Relaxed surfaces of TiMoB (Cmcm)

Miller indices refer to the conventional cell with roughly a = 3.2 Å, b = 14.8 Å, c = 3.1 Å. A slab's termination, or an adsorbate's site, needn't be the most stable one. Unless it was free, the lattice is the bulk crystal's, which may come from another functional.

A (111) slab (8 B, 8 Mo and 8 Ti atoms), relaxed in RPBE:
24
Lattice="4.4833 0 0 -1.1644 7.5228 0 0 0 22.3111" pbc="T T F"
B 4.019 0.152 7.489
Ti 1.768 0.838 7.545
Mo 4.061 2.522 7.77
Mo 1.855 3.945 7.977
Ti -0.468 5.705 8.234
B 1.8 6.509 8.272
B 0.711 7.246 9.575
Ti 4.112 0.531 9.745
Mo 1.88 2.21 9.92
Mo -0.35 3.681 10.143
Ti 1.884 5.354 10.379
B -0.364 6.139 10.521
B 3.041 6.906 11.79
Ti 1.957 0.168 11.932
Mo 4.192 1.84 12.168
Mo 1.961 3.312 12.391
Ti -0.271 4.991 12.567
B 1.966 5.799 12.736
B 0.877 6.536 14.039
Ti 3.145 7.34 14.077
Mo 1.986 1.577 14.334
Mo -0.22 3 14.541
Ti 2.073 4.684 14.767
B -0.178 5.37 14.822

A (111) slab with H added as an adsorbate (16 B, 1 H, 16 Mo and 16 Ti atoms), relaxed in RPBE with the first 24 atoms held:
49
Lattice="3.319 7.5228 0 -8.9667 0 0 0 0 22.3111" pbc="T T F"
B -4.948 0.152 6.239
B -0.464 0.152 6.239
Ti -7.199 0.838 6.295
Ti -2.715 0.838 6.295
Mo -4.905 2.522 6.52
Mo -0.422 2.522 6.52
Mo -7.112 3.945 6.727
Mo -2.628 3.945 6.727
Ti -4.952 5.705 6.984
Ti -0.468 5.705 6.984
B -2.683 6.509 7.022
B 1.8 6.509 7.022
B -3.773 7.246 8.325
B 0.711 7.246 8.325
Ti -4.854 0.531 8.495
Ti -0.371 0.531 8.495
Mo -7.087 2.21 8.67
Mo -2.604 2.21 8.67
Mo -4.834 3.681 8.893
Mo -0.35 3.681 8.893
Ti -2.599 5.354 9.129
Ti 1.884 5.354 9.129
B -4.848 6.139 9.271
B -0.364 6.139 9.271
B -1.442 6.906 10.54
B 3.045 6.908 10.544
Ti -7.008 0.169 10.69
Ti -2.526 0.165 10.683
Mo -4.778 1.84 10.919
Mo -0.287 1.845 10.92
Mo -7.002 3.308 11.15
Mo -2.523 3.298 11.146
Ti -4.752 4.988 11.319
Ti -0.267 4.994 11.307
B -2.516 5.794 11.485
B 1.972 5.801 11.491
B -3.605 6.534 12.791
B 0.875 6.528 12.79
Ti -1.332 7.327 12.834
Ti 3.144 7.34 12.843
Mo -6.937 1.56 13.09
Mo -2.513 1.553 13.078
Mo -4.712 2.998 13.305
Mo -0.218 2.984 13.329
Ti -6.885 4.691 13.521
Ti -2.406 4.668 13.506
B -0.158 5.317 13.552
B -4.653 5.362 13.579
H -0.851 1.307 14.119

A (111) slab with H added as an adsorbate (16 B, 1 H, 16 Mo and 16 Ti atoms), relaxed in RPBE with the first 24 atoms held:
49
Lattice="3.319 7.5228 0 -8.9667 0 0 0 0 22.3111" pbc="T T F"
B -4.948 0.152 6.239
B -0.464 0.152 6.239
Ti -7.199 0.838 6.295
Ti -2.715 0.838 6.295
Mo -4.905 2.522 6.52
Mo -0.422 2.522 6.52
Mo -7.112 3.945 6.727
Mo -2.628 3.945 6.727
Ti -4.952 5.705 6.984
Ti -0.468 5.705 6.984
B -2.683 6.509 7.022
B 1.8 6.509 7.022
B -3.773 7.246 8.325
B 0.711 7.246 8.325
Ti -4.854 0.531 8.495
Ti -0.371 0.531 8.495
Mo -7.087 2.21 8.67
Mo -2.604 2.21 8.67
Mo -4.834 3.681 8.893
Mo -0.35 3.681 8.893
Ti -2.599 5.354 9.129
Ti 1.884 5.354 9.129
B -4.848 6.139 9.271
B -0.364 6.139 9.271
B -1.442 6.907 10.54
B 3.042 6.905 10.545
Ti -7.006 0.168 10.689
Ti -2.526 0.167 10.684
Mo -4.769 1.843 10.916
Mo -0.293 1.843 10.926
Mo -2.525 3.307 11.144
Mo -7.006 3.298 11.153
Ti -4.754 4.992 11.32
Ti -0.275 4.999 11.309
B -2.518 5.796 11.482
B 1.966 5.794 11.488
B -3.604 6.532 12.793
B 0.874 6.525 12.798
Ti -1.336 7.34 12.83
Ti 3.151 7.337 12.844
Mo -6.959 1.546 13.089
Mo -2.535 1.565 13.076
Mo -4.702 2.995 13.304
Mo -0.226 2.988 13.32
Ti -6.891 4.682 13.513
Ti -2.412 4.687 13.514
B -0.189 5.328 13.557
B -4.663 5.359 13.577
H 0.378 1.318 14.176

A (111) slab with H added as an adsorbate (16 B, 1 H, 16 Mo and 16 Ti atoms), relaxed in RPBE with the first 24 atoms held:
49
Lattice="3.319 7.5228 0 -8.9667 0 0 0 0 22.3111" pbc="T T F"
B -4.948 0.152 6.239
B -0.464 0.152 6.239
Ti -7.199 0.838 6.295
Ti -2.715 0.838 6.295
Mo -4.905 2.522 6.52
Mo -0.422 2.522 6.52
Mo -7.112 3.945 6.727
Mo -2.628 3.945 6.727
Ti -4.952 5.705 6.984
Ti -0.468 5.705 6.984
B -2.683 6.509 7.022
B 1.8 6.509 7.022
B -3.773 7.246 8.325
B 0.711 7.246 8.325
Ti -4.854 0.531 8.495
Ti -0.371 0.531 8.495
Mo -7.087 2.21 8.67
Mo -2.604 2.21 8.67
Mo -4.834 3.681 8.893
Mo -0.35 3.681 8.893
Ti -2.599 5.354 9.129
Ti 1.884 5.354 9.129
B -4.848 6.139 9.271
B -0.364 6.139 9.271
B -1.44 6.908 10.539
B 3.042 6.906 10.542
Ti -7.007 0.168 10.686
Ti -2.523 0.168 10.679
Mo -4.773 1.847 10.912
Mo -0.286 1.845 10.92
Mo -7 3.312 11.145
Mo -2.522 3.314 11.138
Ti -4.75 4.994 11.318
Ti -0.273 5.003 11.345
B -2.515 5.802 11.487
B 1.967 5.797 11.496
B -3.598 6.533 12.789
B 0.899 6.544 12.791
Ti 3.161 7.337 12.831
Ti -1.34 7.36 12.812
Mo -6.963 1.579 13.084
Mo -2.486 1.568 13.074
Mo -4.693 3.003 13.301
Mo -0.226 2.962 13.266
Ti -6.858 4.678 13.516
Ti -2.409 4.657 13.492
B -4.644 5.366 13.579
B -0.159 5.389 13.617
H -1.006 5.928 14.423
